Relaxed structures: R-3 NaBiO3(0001) on P42/mnm NiF2(101)

2 cells of NaBiO3(0001) on 2 of NiF2(101), with [1-210] along [10-1]; the film is strained by −0.7% and −4.4% in the plane and +2.0% along its normal. The learned potential PET-MAD placed the film on the substrate, for up to three pairs of terminations. DFT then relaxed up to 6 Å on each side of the interface, with the rest of the substrate held and the rest of the film rigid, and the same atoms of each slab alone.

The interface (16 Bi, 64 F, 16 Na, 32 Ni and 48 O atoms), relaxed in r2SCAN+rVV10:
176
Lattice="0 5.5389 0 -9.2369 0 0 0 0 56" pbc="T T F"
F -8.3 2.299 7.433
F -3.682 2.299 7.433
F -7.867 5.069 7.435
F -3.249 5.069 7.435
Ni -9.104 0.77 8.213
Ni -4.485 0.77 8.213
Ni -7.061 3.539 8.21
Ni -2.443 3.539 8.21
F -6.015 1.9 8.871
F -1.397 1.9 8.871
F -5.53 4.668 8.871
F -0.912 4.668 8.871
F -8.321 0.633 9.996
F -3.703 0.633 9.996
F -7.844 3.404 9.994
F -3.226 3.404 9.994
Ni -6.904 1.803 10.696
Ni -2.285 1.803 10.696
Ni -4.643 4.572 10.696
Ni -0.024 4.572 10.696
F -6.019 0.203 11.461
F -1.4 0.203 11.461
F -5.528 2.971 11.462
F -0.909 2.971 11.462
F -7.839 1.735 12.459
F -3.22 1.735 12.459
F -8.326 4.505 12.459
F -3.707 4.505 12.459
Ni -6.928 0.132 13.231
Ni -2.309 0.132 13.231
Ni -4.618 2.901 13.231
Ni 0 2.901 13.231
F -5.529 1.298 14.003
F -0.911 1.298 14.003
F -6.017 4.067 14.003
F -1.398 4.067 14.003
F -7.839 0.047 15.008
F -3.22 0.047 15.008
F -8.326 2.817 15.008
F -3.707 2.817 15.008
Ni -4.618 1.213 15.78
Ni 0 1.213 15.78
Ni -6.928 3.983 15.78
Ni -2.309 3.983 15.78
F -6.017 2.379 16.552
F -1.398 2.379 16.552
F -5.529 5.149 16.552
F -0.911 5.149 16.552
F -8.326 1.129 17.558
F -3.707 1.129 17.558
F -7.839 3.898 17.558
F -3.22 3.898 17.558
Ni -6.928 2.295 18.33
Ni -2.309 2.295 18.33
Ni -4.618 5.064 18.33
Ni 0 5.064 18.33
F -6.017 0.691 19.102
F -1.398 0.691 19.102
F -5.529 3.461 19.102
F -0.911 3.461 19.102
F -7.839 2.21 20.108
F -3.22 2.21 20.108
F -8.326 4.98 20.108
F -3.707 4.98 20.108
Ni -6.928 0.607 20.879
Ni -2.309 0.607 20.879
Ni -4.618 3.376 20.879
Ni 0 3.376 20.879
F -5.516 1.763 21.631
F -1.41 4.534 21.629
F -0.882 1.754 21.651
F -6.038 4.529 21.654
F -7.812 0.541 22.677
F -3.199 0.552 22.662
F -8.343 3.311 22.672
F -3.724 3.319 22.661
Ni -4.619 1.703 23.408
Ni -2.306 4.474 23.404
Ni -9.206 1.693 23.453
Ni -6.95 4.46 23.457
F -5.507 0.075 24.132
F -0.865 0.059 24.15
F -1.417 2.845 24.124
F -6.059 2.824 24.159
F -3.732 1.654 25.206
F -3.191 4.423 25.201
F -8.328 1.59 25.301
F -7.833 4.359 25.304
Ni -4.637 0.017 25.907
Ni -2.282 2.792 25.896
Ni -6.82 2.729 25.991
Ni -0.106 5.502 25.979
F -1.442 1.218 26.607
F -5.477 3.98 26.617
F -5.987 1.144 26.683
F -0.934 3.917 26.677
Na -0.97 2.36 28.51
Na -6.024 5.13 28.5
O -4.119 0.524 29.217
O -2.85 3.366 29.218
O -1.249 0.3 29.307
O -7.651 0.852 29.267
O -5.842 3.069 29.308
O -8.549 3.553 29.275
Bi -4.24 2.29 30.32
Bi -8.88 5.229 30.45
Bi -2.766 5.065 30.5
Bi -7.359 2.459 30.624
O -2.957 1.288 31.641
O -4.104 3.967 31.639
O -8.764 1.372 31.729
O -5.762 1.645 31.67
O -7.524 4.231 31.733
O -1.146 4.425 31.679
Na -1.259 2.4 32.79
Na -5.74 5.166 32.787
Na -4.321 2.37 33.548
Na -8.923 5.144 33.594
O -4.407 0.328 34.642
O -7.165 0.611 34.642
O -9.025 3.097 34.642
O -2.547 3.38 34.642
O -1.348 0.764 34.653
O -5.966 3.534 34.653
Bi -7.367 2.404 35.671
Bi -2.748 5.174 35.671
Bi -1.252 2.409 36.032
Bi -5.871 5.179 36.032
O -2.654 1.279 37.049
O -7.272 4.049 37.049
O -6.072 1.433 37.062
O -8.831 1.714 37.059
O -1.454 4.203 37.062
O -4.212 4.484 37.059
Na -4.304 2.427 38.124
Na -8.922 5.197 38.124
Na -7.396 2.387 38.894
Na -2.777 5.156 38.894
O -7.486 0.328 39.959
O -1.007 0.611 39.958
O -4.427 0.764 39.969
O -2.867 3.097 39.959
O -5.626 3.38 39.958
O -9.045 3.534 39.969
Bi -1.209 2.404 40.987
Bi -5.827 5.174 40.987
Bi -4.331 2.409 41.348
Bi -8.95 5.179 41.348
O -5.733 1.279 42.365
O -9.151 1.433 42.378
O -2.673 1.714 42.376
O -1.114 4.049 42.365
O -4.533 4.203 42.378
O -7.291 4.484 42.376
Na -7.383 2.427 43.44
Na -2.765 5.197 43.44
Na -1.264 2.397 44.218
Na -5.882 5.166 44.218
O -1.313 0.354 45.306
O -7.557 0.748 45.31
O -4.139 0.651 45.304
O -5.931 3.123 45.306
O -8.758 3.42 45.304
O -2.939 3.518 45.31
Bi -4.315 2.419 46.425
Bi -8.933 5.188 46.425
Bi -7.439 2.423 46.604
Bi -2.821 5.192 46.604
O -8.797 1.331 47.717
O -2.998 1.403 47.717
O -5.835 1.729 47.711
O -4.178 4.101 47.717
O -7.617 4.172 47.717
O -1.217 4.498 47.711
Na -1.265 2.46 48.57
Na -5.883 5.229 48.57

The strained slab of R-3 NaBiO3(0001) alone (16 Bi, 16 Na and 48 O atoms), relaxed in r2SCAN+rVV10:
80
Lattice="0 5.5389 0 -9.2369 0 0 0 0 33.6" pbc="T T F"
Na -1.196 2.344 6.748
Na -5.815 5.114 6.748
O -1.239 0.301 7.585
O -4.074 0.634 7.583
O -7.519 0.708 7.579
O -5.857 3.071 7.585
O -8.692 3.404 7.582
O -2.9 3.475 7.58
Bi -4.254 2.382 8.692
Bi -8.872 5.152 8.692
Bi -7.377 2.385 8.87
Bi -2.759 5.154 8.871
O -8.752 1.292 9.985
O -2.931 1.383 9.988
O -5.767 1.682 9.99
O -4.133 4.061 9.986
O -7.549 4.154 9.988
O -1.147 4.452 9.989
Na -1.194 2.41 11.083
Na -5.812 5.18 11.083
Na -4.311 2.382 11.868
Na -8.93 5.151 11.867
O -4.406 0.334 12.931
O -7.165 0.617 12.93
O -1.348 0.77 12.941
O -9.025 3.104 12.931
O -2.546 3.386 12.93
O -5.966 3.54 12.941
Bi -7.366 2.411 13.96
Bi -2.748 5.18 13.96
Bi -1.252 2.416 14.32
Bi -5.87 5.185 14.32
O -2.654 1.286 15.337
O -8.83 1.72 15.348
O -7.272 4.055 15.337
O -4.212 4.49 15.348
O -6.072 1.44 15.35
O -1.454 4.209 15.35
Na -4.304 2.434 16.412
Na -8.922 5.203 16.412
Na -7.395 2.393 17.183
Na -2.777 5.162 17.183
O -7.485 0.334 18.247
O -1.007 0.617 18.246
O -2.867 3.104 18.247
O -5.625 3.386 18.246
O -4.427 0.77 18.257
O -9.045 3.54 18.257
Bi -1.208 2.411 19.276
Bi -5.827 5.18 19.276
Bi -4.331 2.416 19.636
Bi -8.949 5.185 19.636
O -5.733 1.286 20.653
O -9.151 1.44 20.666
O -2.672 1.72 20.664
O -1.114 4.055 20.653
O -4.532 4.209 20.666
O -7.291 4.49 20.664
Na -7.383 2.434 21.728
Na -2.764 5.203 21.728
Na -1.263 2.403 22.506
Na -5.882 5.173 22.506
O -1.313 0.36 23.595
O -4.139 0.657 23.593
O -7.557 0.754 23.599
O -5.931 3.13 23.595
O -8.757 3.426 23.593
O -2.939 3.524 23.599
Bi -4.314 2.425 24.713
Bi -8.933 5.195 24.713
Bi -7.439 2.429 24.892
Bi -2.82 5.199 24.892
O -8.797 1.337 26.006
O -2.998 1.409 26.005
O -5.835 1.735 25.999
O -4.178 4.107 26.006
O -7.616 4.178 26.005
O -1.216 4.505 25.999
Na -1.265 2.466 26.858
Na -5.883 5.236 26.858
